Relaxed structures from a DFT study of Zn on Co's site at the prismatic ⟨a⟩ edge dislocation in Co (P63/mmc)

They can include metastable forms and reference structures, such as a clean host or a free molecule. Learned potentials proposed many of the starting structures, and made any amorphous part.

The defect in the dipole's cell (Co647Zn, net moment 1070.5 μB), relaxed in RPBE with the first 414 atoms held:
648
Lattice="34.2018 0 0 1.196 26.1624 0 0 0 8.156" pbc="T T T"
Co 28.325 1.156 0.001
Co 30.947 1.248 0.001
Co 17.907 1.325 0.001
Co 15.282 1.448 0.001
Co 33.582 1.363 0.001
Co 2.027 1.491 0.001
Co 4.681 1.609 0.001
Co 12.645 1.569 0.001
Co 7.336 1.68 0.001
Co 10.004 1.654 0.001
Co 21.863 3.33 0.001
Co 24.433 3.286 0.001
Co 27.003 3.29 0.001
Co 29.584 3.343 0.001
Co 19.279 3.416 0.001
Co 32.184 3.433 0.001
Co 0.604 3.548 0.001
Co 16.681 3.523 0.001
Co 14.055 3.643 0.001
Co 3.256 3.677 0.001
Co 5.948 3.788 0.001
Co 8.689 3.794 0.001
Co 11.393 3.764 0.001
Co 20.625 5.539 0.001
Co 23.17 5.476 0.001
Co 25.712 5.454 0
Co 28.258 5.478 0
Co 30.814 5.542 0
Co 18.069 5.632 0.001
Co 33.387 5.639 0
Co 15.489 5.74 0.001
Co 1.791 5.756 0
Co 4.462 5.893 0
Co 12.86 5.859 0.001
Co 7.307 5.96 0.001
Co 10.089 5.976 0.001
Co 24.451 7.643 0
Co 26.961 7.641 0
Co 21.945 7.691 0.001
Co 29.471 7.686 0
Co 19.448 7.778 0.001
Co 31.973 7.774 0
Co 16.964 7.889 0.001
Co 34.456 7.896 0.001
Co 14.511 8.026 0.001
Co 2.693 8.055 0.001
Co 12.108 8.194 0.001
Co 5.075 8.252 0.001
Co 7.418 8.374 0.002
Co 9.756 8.363 0.001
Co 33.101 10.05 0.001
Co 1.332 10.203 0.001
Co 15.864 10.191 0.001
Co 13.442 10.341 0.001
Co 3.75 10.373 0.001
Co 6.172 10.517 0.001
Co 11.025 10.488 0.001
Co 8.597 10.565 0.001
Co 34.24 12.359 0.001
Co 2.466 12.515 0.001
Co 14.72 12.501 0.001
Co 4.905 12.645 0.001
Co 12.286 12.629 0.001
Co 7.365 12.718 0.001
Co 9.833 12.71 0.001
Co 1.202 14.665 0.001
Co 3.648 14.791 0.001
Co 13.531 14.785 0.001
Co 6.114 14.875 0.001
Co 8.594 14.902 0.001
Co 11.071 14.87 0.001
Co 2.369 16.935 0.001
Co 4.845 17.024 0.001
Co 12.322 17.026 0.001
Co 7.337 17.072 0.001
Co 9.833 17.072 0.001
Co 1.031 19.062 0.001
Co 3.535 19.158 0.001
Co 6.054 19.223 0.001
Co 8.577 19.248 0.001
Co 11.097 19.229 0.001
Co 13.61 19.169 0.001
Co 2.163 21.256 0.001
Co 4.732 21.344 0.001
Co 14.95 21.284 0.001
Co 7.291 21.399 0.001
Co 9.845 21.406 0.001
Co 12.396 21.365 0.001
Co 34.966 23.315 0.001
Co 3.377 23.429 0.001
Co 5.975 23.517 0.001
Co 11.141 23.542 0.001
Co 13.726 23.47 0.001
Co 8.561 23.56 0.001
Co 17.711 25.425 0.001
Co 33.546 25.354 0.001
Co 1.986 25.481 0.001
Co 15.089 25.548 0.001
Co 4.62 25.599 0.001
Co 12.473 25.646 0.001
Co 7.243 25.683 0.001
Co 9.857 25.705 0.001
Co 29.657 0.562 2.04
Co 16.566 0.744 2.04
Co 32.291 0.679 2.04
Co 0.731 0.806 2.04
Co 3.376 0.924 2.04
Co 13.939 0.867 2.04
Co 6.025 1.021 2.04
Co 8.662 1.047 2.04
Co 11.309 0.97 2.04
Co 23.138 2.623 2.04
Co 25.718 2.604 2.04
Co 28.304 2.644 2.04
Co 20.552 2.698 2.04
Co 30.901 2.732 2.04
Co 17.96 2.802 2.04
Co 33.513 2.845 2.04
Co 15.352 2.922 2.04
Co 1.942 2.969 2.04
Co 12.724 3.042 2.04
Co 4.597 3.087 2.04
Co 10.064 3.137 2.04
Co 7.308 3.195 2.04
Co 21.884 4.802 2.04
Co 24.435 4.759 2.039
Co 26.988 4.764 2.04
Co 29.547 4.817 2.04
Co 19.329 4.884 2.04
Co 32.116 4.905 2.04
Co 0.498 5.011 2.04
Co 16.766 4.986 2.04
Co 3.113 5.12 2.04
Co 14.178 5.092 2.04
Co 5.794 5.2 2.04
Co 8.76 5.176 2.04
Co 11.54 5.184 2.04
Co 23.183 6.936 2.039
Co 25.704 6.915 2.039
Co 28.227 6.94 2.039
Co 20.671 6.998 2.04
Co 30.746 7.003 2.039
Co 18.172 7.089 2.04
Co 33.251 7.098 2.04
Co 1.523 7.213 2.04
Co 15.695 7.195 2.04
Co 3.937 7.349 2.04
Co 13.263 7.314 2.04
Co 10.896 7.438 2.04
Co 6.281 7.463 2.041
Co 8.582 7.479 2.041
Co 31.914 9.225 2.04
Co 17.037 9.339 2.04
Co 34.367 9.346 2.04
Co 2.593 9.495 2.04
Co 14.605 9.47 2.04
Co 12.192 9.616 2.04
Co 5.001 9.655 2.04
Co 9.791 9.741 2.04
Co 7.399 9.761 2.041
Co 33.081 11.494 2.04
Co 1.31 11.644 2.04
Co 15.879 11.634 2.04
Co 3.734 11.798 2.04
Co 13.454 11.774 2.04
Co 6.161 11.919 2.04
Co 11.028 11.897 2.04
Co 8.596 11.958 2.04
Co 34.246 13.8 2.04
Co 14.705 13.942 2.04
Co 2.472 13.952 2.04
Co 4.911 14.076 2.04
Co 7.362 14.142 2.04
Co 9.819 14.136 2.04
Co 12.267 14.062 2.04
Co 1.183 16.109 2.04
Co 3.635 16.233 2.04
Co 13.528 16.227 2.04
Co 6.105 16.314 2.04
Co 8.584 16.34 2.04
Co 11.061 16.309 2.04
Co 2.308 18.386 2.04
Co 4.811 18.475 2.04
Co 7.321 18.523 2.04
Co 9.83 18.522 2.04
Co 12.336 18.475 2.04
Co 35.093 20.521 2.04
Co 3.465 20.619 2.04
Co 13.654 20.628 2.04
Co 6.022 20.685 2.04
Co 8.568 20.71 2.04
Co 11.11 20.689 2.04
Co 33.674 22.612 2.04
Co 2.094 22.727 2.04
Co 4.695 22.818 2.04
Co 12.416 22.836 2.04
Co 14.999 22.752 2.04
Co 7.276 22.873 2.04
Co 9.846 22.879 2.04
Co 32.25 24.669 2.04
Co 16.37 24.843 2.04
Co 34.897 24.797 2.04
Co 3.33 24.912 2.04
Co 5.953 25.005 2.04
Co 8.555 25.049 2.04
Co 11.148 25.03 2.04
Co 13.756 24.95 2.04
Co 28.325 1.156 4.079
Co 30.947 1.248 4.079
Co 17.907 1.325 4.079
Co 15.282 1.448 4.079
Co 33.582 1.363 4.079
Co 2.027 1.491 4.079
Co 4.681 1.609 4.079
Co 12.645 1.569 4.079
Co 7.336 1.68 4.079
Co 10.004 1.654 4.079
Co 21.863 3.33 4.079
Co 24.433 3.286 4.079
Co 27.003 3.29 4.079
Co 29.584 3.343 4.079
Co 19.279 3.416 4.079
Co 32.184 3.433 4.079
Co 0.604 3.548 4.078
Co 16.681 3.523 4.079
Co 14.055 3.643 4.079
Co 3.256 3.677 4.079
Co 5.948 3.788 4.079
Co 8.689 3.794 4.079
Co 11.393 3.764 4.079
Co 20.625 5.539 4.079
Co 23.17 5.476 4.079
Co 25.712 5.454 4.078
Co 28.258 5.478 4.078
Co 30.814 5.542 4.078
Co 18.069 5.632 4.079
Co 33.387 5.639 4.078
Co 15.489 5.74 4.079
Co 1.791 5.756 4.078
Co 4.462 5.893 4.078
Co 12.86 5.859 4.079
Co 7.307 5.96 4.079
Co 10.089 5.976 4.079
Co 24.451 7.643 4.078
Co 26.961 7.641 4.078
Co 21.945 7.691 4.079
Co 29.471 7.686 4.078
Co 19.448 7.778 4.079
Co 31.973 7.774 4.078
Co 16.964 7.889 4.079
Co 34.456 7.897 4.079
Co 14.511 8.026 4.079
Co 2.693 8.055 4.079
Co 12.108 8.194 4.079
Co 5.075 8.252 4.079
Co 7.418 8.374 4.08
Co 9.756 8.363 4.079
Co 33.101 10.05 4.079
Co 1.332 10.203 4.079
Co 15.864 10.191 4.079
Co 13.442 10.341 4.079
Co 3.75 10.373 4.079
Co 6.172 10.517 4.079
Co 11.025 10.488 4.079
Co 8.597 10.565 4.079
Co 34.24 12.359 4.079
Co 2.466 12.515 4.079
Co 14.72 12.501 4.079
Co 4.905 12.645 4.079
Co 12.286 12.629 4.079
Co 7.365 12.718 4.079
Co 9.833 12.71 4.079
Co 1.202 14.665 4.079
Co 3.648 14.791 4.079
Co 13.531 14.785 4.079
Co 6.114 14.875 4.079
Co 8.594 14.902 4.079
Co 11.071 14.87 4.079
Co 2.369 16.935 4.079
Co 4.845 17.024 4.079
Co 12.322 17.026 4.079
Co 7.337 17.072 4.079
Co 9.833 17.072 4.079
Co 1.031 19.062 4.079
Co 3.535 19.158 4.079
Co 6.054 19.223 4.079
Co 8.577 19.248 4.079
Co 11.097 19.229 4.079
Co 13.61 19.169 4.079
Co 2.163 21.256 4.079
Co 4.732 21.344 4.079
Co 14.95 21.284 4.079
Co 7.291 21.399 4.079
Co 9.845 21.406 4.079
Co 12.396 21.365 4.079
Co 34.966 23.315 4.079
Co 3.377 23.429 4.079
Co 5.975 23.517 4.079
Co 11.141 23.542 4.079
Co 13.726 23.47 4.079
Co 8.561 23.56 4.079
Co 17.711 25.425 4.079
Co 33.546 25.354 4.079
Co 1.986 25.481 4.079
Co 15.089 25.548 4.079
Co 4.62 25.599 4.079
Co 12.473 25.646 4.079
Co 7.243 25.683 4.079
Co 9.857 25.705 4.079
Co 29.657 0.562 6.118
Co 16.566 0.744 6.118
Co 32.291 0.679 6.118
Co 0.731 0.806 6.118
Co 3.376 0.924 6.118
Co 13.939 0.867 6.118
Co 6.025 1.021 6.118
Co 8.662 1.047 6.118
Co 11.309 0.97 6.118
Co 23.138 2.623 6.118
Co 25.718 2.604 6.118
Co 28.304 2.644 6.118
Co 20.552 2.698 6.118
Co 30.901 2.732 6.118
Co 17.96 2.802 6.118
Co 33.513 2.845 6.118
Co 15.352 2.922 6.118
Co 1.942 2.969 6.118
Co 12.724 3.042 6.118
Co 4.597 3.087 6.118
Co 10.064 3.137 6.118
Co 7.308 3.195 6.118
Co 21.884 4.802 6.118
Co 24.435 4.759 6.117
Co 26.988 4.764 6.118
Co 29.547 4.817 6.118
Co 19.329 4.884 6.118
Co 32.116 4.905 6.118
Co 0.498 5.011 6.118
Co 16.766 4.986 6.118
Co 3.113 5.12 6.118
Co 14.178 5.092 6.118
Co 5.794 5.2 6.118
Co 8.76 5.176 6.118
Co 11.54 5.184 6.118
Co 23.183 6.936 6.117
Co 25.704 6.915 6.117
Co 28.227 6.94 6.117
Co 20.671 6.998 6.118
Co 30.746 7.003 6.117
Co 18.172 7.089 6.118
Co 33.251 7.098 6.118
Co 1.523 7.213 6.118
Co 15.695 7.195 6.118
Co 3.937 7.349 6.118
Co 13.263 7.314 6.118
Co 10.896 7.438 6.118
Co 6.281 7.463 6.119
Co 8.582 7.479 6.119
Co 31.914 9.225 6.118
Co 17.037 9.339 6.118
Co 34.367 9.346 6.118
Co 2.593 9.495 6.118
Co 14.605 9.47 6.118
Co 12.192 9.616 6.118
Co 5.001 9.655 6.118
Co 9.791 9.741 6.118
Co 7.399 9.761 6.119
Co 33.081 11.494 6.118
Co 1.31 11.644 6.118
Co 15.879 11.634 6.118
Co 3.734 11.798 6.118
Co 13.454 11.774 6.118
Co 6.161 11.919 6.118
Co 11.028 11.897 6.118
Co 8.596 11.958 6.118
Co 34.246 13.8 6.118
Co 14.705 13.942 6.118
Co 2.472 13.952 6.118
Co 4.911 14.076 6.118
Co 7.362 14.142 6.118
Co 9.819 14.136 6.118
Co 12.267 14.062 6.118
Co 1.183 16.109 6.118
Co 3.635 16.233 6.118
Co 13.528 16.227 6.118
Co 6.105 16.314 6.118
Co 8.584 16.34 6.118
Co 11.061 16.309 6.118
Co 2.308 18.386 6.118
Co 4.811 18.475 6.118
Co 7.321 18.523 6.118
Co 9.83 18.522 6.118
Co 12.336 18.475 6.118
Co 35.093 20.521 6.118
Co 3.465 20.619 6.118
Co 13.654 20.628 6.118
Co 6.022 20.685 6.118
Co 8.568 20.71 6.118
Co 11.11 20.689 6.118
Co 33.674 22.612 6.118
Co 2.094 22.727 6.118
Co 4.695 22.818 6.118
Co 12.416 22.836 6.118
Co 14.999 22.752 6.118
Co 7.276 22.873 6.118
Co 9.846 22.879 6.118
Co 32.25 24.669 6.118
Co 16.37 24.843 6.118
Co 34.897 24.797 6.118
Co 3.33 24.912 6.118
Co 5.953 25.005 6.118
Co 8.555 25.049 6.118
Co 11.148 25.03 6.118
Co 13.756 24.95 6.118
Co 23.13 1.137 0.001
Co 25.724 1.115 0.001
Co 20.52 1.219 0.001
Co 25.699 9.821 0
Co 28.178 9.847 0
Co 20.754 9.938 0.001
Co 23.221 9.854 0.001
Co 30.648 9.927 0
Co 18.301 10.056 0.001
Co 26.921 12.018 0.001
Co 22.014 12.101 0.001
Co 29.372 12.084 0
Co 19.578 12.226 0.001
Co 31.811 12.206 0.001
Co 17.148 12.363 0.001
Co 25.689 14.198 0.001
Co 23.254 14.256 -0.001
Co 20.831 14.397 -0.001
Co 30.55 14.36 0.001
Co 18.405 14.535 0.001
Co 32.974 14.515 0.001
Co 15.973 14.668 0.001
Co 26.883 16.402 0.008
Co 29.282 16.502 0
Co 22.098 16.553 0.007
Co 19.682 16.699 0
Co 31.691 16.662 0.001
Co 17.248 16.829 0.001
Co 34.119 16.813 0.001
Co 14.794 16.941 0.001
Co 30.355 18.808 0.003
Co 32.763 18.947 0.001
Co 18.587 18.972 0.003
Co 16.109 19.08 0.001
Co 22.728 21.004 0
Co 25.499 20.994 0.01
Co 28.474 20.968 0.003
Co 31.162 21.04 0.001
Co 20.097 21.077 0.001
Co 33.78 21.15 0.001
Co 17.512 21.182 0.001
Co 24.209 23.04 0
Co 26.963 22.97 0.001
Co 21.545 23.137 0.001
Co 29.678 23.074 0.002
Co 18.923 23.247 0.001
Co 32.334 23.191 0.001
Co 16.318 23.367 0.001
Co 25.616 25.122 0.002
Co 28.252 25.141 0.001
Co 22.964 25.203 0.001
Co 30.9 25.237 0.001
Co 20.332 25.306 0
Co 21.804 0.525 2.04
Co 24.422 0.464 2.04
Co 27.036 0.48 2.04
Co 19.186 0.624 2.04
Co 21.959 9.139 2.04
Co 24.448 9.091 2.039
Co 26.946 9.089 2.039
Co 29.438 9.137 2.039
Co 19.488 9.227 2.04
Co 23.211 11.294 2.039
Co 25.689 11.26 2.039
Co 28.17 11.285 2.039
Co 20.75 11.379 2.04
Co 30.636 11.368 2.04
Co 18.309 11.501 2.04
Co 24.452 13.438 2.039
Co 26.918 13.444 2.039
Co 21.998 13.537 2.039
Co 29.377 13.514 2.039
Co 31.819 13.643 2.04
Co 19.564 13.667 2.04
Co 17.136 13.807 2.04
Co 25.688 15.587 2.039
Co 28.116 15.641 2.039
Co 23.256 15.651 2.039
Co 20.84 15.827 2.04
Co 30.537 15.782 2.04
Co 18.42 15.98 2.04
Co 32.953 15.955 2.04
Co 15.982 16.113 2.04
Zn 24.541 17.835 2.038
Co 26.909 17.796 2.038
Co 29.223 17.903 2.039
Co 22.152 17.974 2.039
Co 19.775 18.147 2.04
Co 31.601 18.1 2.04
Co 17.315 18.279 2.04
Co 34.031 18.263 2.04
Co 14.834 18.39 2.04
Co 26.956 20.211 2.041
Co 21.419 20.312 2.04
Co 24.13 20.271 2.04
Co 29.805 20.266 2.041
Co 18.787 20.43 2.04
Co 32.485 20.404 2.04
Co 16.209 20.536 2.04
Co 22.87 22.427 2.04
Co 25.581 22.384 2.041
Co 28.321 22.378 2.041
Co 20.218 22.528 2.04
Co 31.019 22.482 2.04
Co 17.595 22.646 2.04
Co 24.27 24.524 2.04
Co 26.941 24.49 2.04
Co 21.622 24.612 2.04
Co 29.596 24.553 2.04
Co 18.992 24.722 2.04
Co 23.13 1.137 4.079
Co 25.724 1.115 4.079
Co 20.52 1.22 4.079
Co 25.699 9.821 4.078
Co 28.178 9.847 4.078
Co 20.754 9.938 4.079
Co 23.221 9.854 4.078
Co 30.648 9.927 4.079
Co 18.301 10.056 4.079
Co 24.464 12.022 4.08
Co 26.921 12.018 4.077
Co 22.014 12.102 4.078
Co 29.372 12.084 4.078
Co 19.578 12.226 4.079
Co 31.811 12.206 4.079
Co 17.148 12.363 4.079
Co 25.689 14.198 4.077
Co 28.122 14.242 4.08
Co 23.254 14.256 4.079
Co 20.831 14.397 4.08
Co 30.55 14.36 4.078
Co 18.405 14.535 4.079
Co 32.974 14.515 4.079
Co 15.973 14.668 4.079
Co 24.493 16.404 4.117
Co 26.883 16.402 4.069
Co 29.282 16.502 4.078
Co 22.098 16.553 4.072
Co 19.682 16.699 4.079
Co 31.691 16.662 4.079
Co 17.248 16.829 4.079
Co 34.119 16.813 4.079
Co 14.794 16.941 4.079
Co 25.717 18.697 4.124
Co 28.016 18.701 4.086
Co 23.39 18.764 4.11
Co 30.355 18.808 4.077
Co 21.021 18.854 4.082
Co 32.764 18.947 4.08
Co 18.587 18.972 4.077
Co 16.109 19.08 4.079
Co 22.728 21.005 4.08
Co 25.499 20.994 4.071
Co 28.474 20.968 4.079
Co 31.162 21.04 4.08
Co 20.097 21.077 4.079
Co 33.78 21.15 4.079
Co 17.512 21.182 4.079
Co 24.209 23.04 4.08
Co 26.962 22.971 4.08
Co 21.545 23.137 4.079
Co 29.678 23.074 4.079
Co 18.923 23.247 4.079
Co 32.334 23.191 4.079
Co 16.318 23.367 4.079
Co 25.616 25.122 4.079
Co 28.252 25.141 4.079
Co 22.964 25.203 4.079
Co 30.9 25.237 4.079
Co 20.332 25.306 4.08
Co 21.804 0.523 6.118
Co 24.422 0.462 6.118
Co 27.035 0.479 6.118
Co 19.187 0.623 6.118
Co 21.959 9.139 6.118
Co 24.448 9.091 6.117
Co 26.945 9.09 6.117
Co 29.438 9.136 6.117
Co 19.487 9.227 6.118
Co 23.211 11.293 6.117
Co 25.69 11.259 6.117
Co 28.17 11.286 6.117
Co 20.75 11.38 6.118
Co 30.635 11.368 6.118
Co 18.309 11.501 6.118
Co 24.45 13.449 6.117
Co 26.918 13.441 6.117
Co 21.995 13.533 6.117
Co 29.378 13.514 6.117
Co 31.819 13.643 6.118
Co 19.563 13.667 6.118
Co 17.135 13.806 6.118
Co 25.69 15.595 6.117
Co 28.113 15.643 6.117
Co 23.256 15.668 6.117
Co 20.842 15.829 6.118
Co 30.536 15.782 6.118
Co 18.419 15.978 6.118
Co 32.953 15.955 6.118
Co 15.982 16.113 6.118
Co 24.527 17.794 6.116
Co 26.878 17.78 6.116
Co 29.221 17.901 6.118
Co 22.171 17.961 6.117
Co 19.77 18.144 6.118
Co 31.596 18.102 6.118
Co 17.317 18.28 6.118
Co 34.03 18.262 6.118
Co 14.834 18.39 6.118
Co 24.183 20.201 6.118
Co 26.948 20.202 6.119
Co 21.42 20.305 6.117
Co 29.805 20.263 6.119
Co 18.789 20.428 6.118
Co 32.485 20.405 6.118
Co 16.209 20.536 6.118
Co 22.878 22.413 6.118
Co 25.582 22.373 6.119
Co 28.324 22.373 6.119
Co 20.221 22.524 6.118
Co 31.018 22.482 6.118
Co 17.596 22.645 6.118
Co 24.271 24.518 6.118
Co 26.94 24.485 6.118
Co 21.628 24.604 6.118
Co 29.596 24.552 6.118
Co 18.994 24.721 6.118
Co 24.493 16.404 8.116
Co 25.717 18.697 8.107
Co 28.016 18.701 8.147
Co 23.39 18.764 8.125
Co 24.464 12.022 8.154
Co 28.122 14.242 8.155
Co 21.021 18.854 8.153
